Relaxed structures: P4/nmm AcOCl(001) on I-42d CdSnP2(100)

4 cells of AcOCl(001) on 1 of CdSnP2(100), with [110] along [010]; the film is strained by −1.4% and −3.6% in the plane and +3.5% along its normal. The learned potential PET-MAD placed the film on the substrate, for up to three pairs of terminations. DFT then relaxed up to 6 Å on each side of the interface, with the rest of the substrate held and the rest of the film rigid, and the same atoms of each slab alone.

The interface (24 Ac, 16 Cd, 24 Cl, 24 O, 32 P and 16 Sn atoms), relaxed in r2SCAN+rVV10:
136
Lattice="5.9115 0 0 0 11.5636 0 0 0 60.48" pbc="T T F"
P 3.879 8.161 7.615
P 2.323 9.686 7.693
Sn 3.438 0.091 9.075
Sn 0.063 8.886 9.084
Cd 3.311 6.327 9.294
Cd 5.4 2.183 9.488
P 1.642 1.321 10.483
P 4.406 4.334 10.512
P 1.308 7.211 10.541
P 4.55 10.14 10.75
Sn 2.901 2.884 12.01
Sn 5.895 5.75 12.047
Cd 2.915 8.645 12.022
Cd 0.101 0.061 12.119
P 4.387 1.445 13.522
P 1.478 4.336 13.475
P 4.48 7.227 13.522
P 1.478 10.118 13.568
Sn 2.956 0 14.999
Cd 0 2.891 14.999
Cd 2.956 5.782 14.999
Sn 0 8.673 14.999
P 4.434 10.118 16.431
P 1.524 1.445 16.477
P 4.434 4.336 16.524
P 1.431 7.227 16.477
Cd 0 0 17.955
Sn 2.956 2.891 17.955
Sn 0 5.782 17.955
Cd 2.956 8.673 17.955
P 4.387 1.445 19.433
P 1.478 4.336 19.387
P 4.48 7.227 19.433
P 1.478 10.118 19.479
Sn 2.956 0 20.911
Cd 0 2.891 20.911
Cd 2.956 5.782 20.911
Sn 0 8.673 20.911
P 4.434 10.118 22.342
P 1.524 1.445 22.389
P 4.434 4.336 22.435
P 1.431 7.227 22.389
Cd 0 0 23.867
Sn 2.956 2.891 23.867
Sn 0 5.782 23.867
Cd 2.956 8.673 23.867
P 4.387 1.445 25.344
P 1.478 4.336 25.298
P 4.48 7.227 25.344
P 1.478 10.118 25.391
Cd 2.8 5.913 26.744
Sn 2.991 11.505 26.811
Cd 0.025 2.879 26.854
Sn 0.04 8.673 26.861
P 4.282 4.407 28.076
P 1.636 1.4 28.282
P 1.324 7.156 28.415
P 4.418 10.06 28.371
Cd 5.598 0.415 29.526
Cd 3.409 7.99 29.627
Sn 2.884 3.084 29.684
Sn 5.415 5.909 29.752
P 0.665 3.912 31.007
P 4.972 2.309 31.05
Cl 1.472 7.486 32.734
Cl 4.423 10.239 32.728
Cl 1.646 1.426 32.868
Cl 4.182 4.753 32.967
Ac 4.405 1.632 34.273
Ac 1.408 4.545 34.278
Ac 4.379 7.452 34.315
Ac 1.449 10.296 34.311
O 2.934 0.179 35.615
O 5.883 0.183 35.597
O 2.906 3.085 35.584
O 5.866 3.085 35.581
O 2.886 5.998 35.625
O 5.856 5.994 35.606
O 2.915 8.872 35.628
O 5.873 8.872 35.619
Ac 1.443 1.641 36.903
Ac 4.375 4.533 36.899
Ac 1.427 7.419 36.944
Ac 4.4 10.321 36.94
Cl 4.389 1.638 38.292
Cl 1.433 4.529 38.292
Cl 4.389 7.42 38.292
Cl 1.433 10.311 38.292
Cl 1.435 1.635 40.23
Cl 4.391 4.526 40.23
Cl 1.435 7.416 40.23
Cl 4.391 10.307 40.23
Ac 4.387 1.635 41.613
Ac 1.431 4.525 41.613
Ac 4.387 7.416 41.613
Ac 1.431 10.307 41.613
O 2.907 0.192 42.929
O 5.866 0.189 42.933
O 2.91 3.08 42.933
O 5.863 3.083 42.929
O 2.907 5.974 42.929
O 5.866 5.971 42.933
O 2.91 8.862 42.933
O 5.863 8.865 42.929
Ac 1.431 1.637 44.248
Ac 4.387 4.528 44.248
Ac 1.431 7.419 44.248
Ac 4.387 10.309 44.248
Cl 4.389 1.638 45.632
Cl 1.433 4.529 45.632
Cl 4.389 7.42 45.632
Cl 1.433 10.311 45.632
Cl 1.435 1.635 47.569
Cl 4.391 4.526 47.569
Cl 1.435 7.416 47.569
Cl 4.391 10.307 47.569
Ac 4.387 1.635 48.911
Ac 1.431 4.526 48.911
Ac 4.387 7.417 48.911
Ac 1.431 10.308 48.911
O 2.913 0.192 50.222
O 5.869 0.19 50.227
O 2.913 3.081 50.227
O 5.869 3.083 50.222
O 2.913 5.973 50.222
O 5.869 5.972 50.227
O 2.913 8.863 50.227
O 5.869 8.864 50.222
Ac 1.432 1.64 51.521
Ac 4.388 4.531 51.521
Ac 1.432 7.421 51.521
Ac 4.388 10.312 51.521
Cl 4.385 1.642 52.93
Cl 1.429 4.533 52.93
Cl 4.385 7.424 52.93
Cl 1.429 10.315 52.93

The strained slab of P4/nmm AcOCl(001) alone (24 Ac, 24 Cl and 24 O atoms), relaxed in r2SCAN+rVV10:
72
Lattice="5.9115 0 0 0 11.5636 0 0 0 33.6" pbc="T T F"
Cl 1.424 1.588 6.726
Cl 4.38 4.479 6.726
Cl 1.424 7.37 6.726
Cl 4.38 10.261 6.726
Ac 4.379 1.588 8.158
Ac 1.423 4.479 8.158
Ac 4.379 7.37 8.158
Ac 1.423 10.261 8.158
O 2.902 0.142 9.473
O 5.857 0.143 9.473
O 2.902 3.034 9.473
O 5.857 3.033 9.473
O 2.902 5.924 9.473
O 5.857 5.924 9.473
O 2.902 8.815 9.473
O 5.857 8.815 9.473
Ac 1.423 1.588 10.787
Ac 4.379 4.479 10.787
Ac 1.423 7.37 10.787
Ac 4.379 10.261 10.787
Cl 4.379 1.588 12.16
Cl 1.424 4.479 12.16
Cl 4.379 7.37 12.16
Cl 1.424 10.261 12.16
Cl 1.426 1.585 14.097
Cl 4.381 4.475 14.097
Cl 1.426 7.366 14.097
Cl 4.381 10.257 14.097
Ac 4.378 1.584 15.48
Ac 1.422 4.475 15.48
Ac 4.378 7.366 15.48
Ac 1.422 10.257 15.48
O 2.898 0.142 16.796
O 5.856 0.139 16.8
O 2.901 3.03 16.8
O 5.854 3.033 16.796
O 2.898 5.924 16.796
O 5.856 5.921 16.8
O 2.901 8.812 16.8
O 5.854 8.815 16.796
Ac 1.421 1.587 18.115
Ac 4.377 4.478 18.115
Ac 1.421 7.369 18.115
Ac 4.377 10.259 18.115
Cl 4.379 1.588 19.499
Cl 1.424 4.479 19.499
Cl 4.379 7.37 19.499
Cl 1.424 10.261 19.499
Cl 1.426 1.585 21.437
Cl 4.381 4.475 21.437
Cl 1.426 7.366 21.437
Cl 4.381 10.257 21.437
Ac 4.378 1.585 22.778
Ac 1.422 4.476 22.778
Ac 4.378 7.367 22.778
Ac 1.422 10.258 22.778
O 2.904 0.142 24.09
O 5.859 0.14 24.094
O 2.904 3.031 24.094
O 5.859 3.033 24.09
O 2.904 5.923 24.09
O 5.859 5.922 24.094
O 2.904 8.813 24.094
O 5.859 8.814 24.09
Ac 1.423 1.589 25.389
Ac 4.379 4.48 25.389
Ac 1.423 7.371 25.389
Ac 4.379 10.262 25.389
Cl 4.375 1.592 26.797
Cl 1.419 4.483 26.797
Cl 4.375 7.374 26.797
Cl 1.419 10.265 26.797
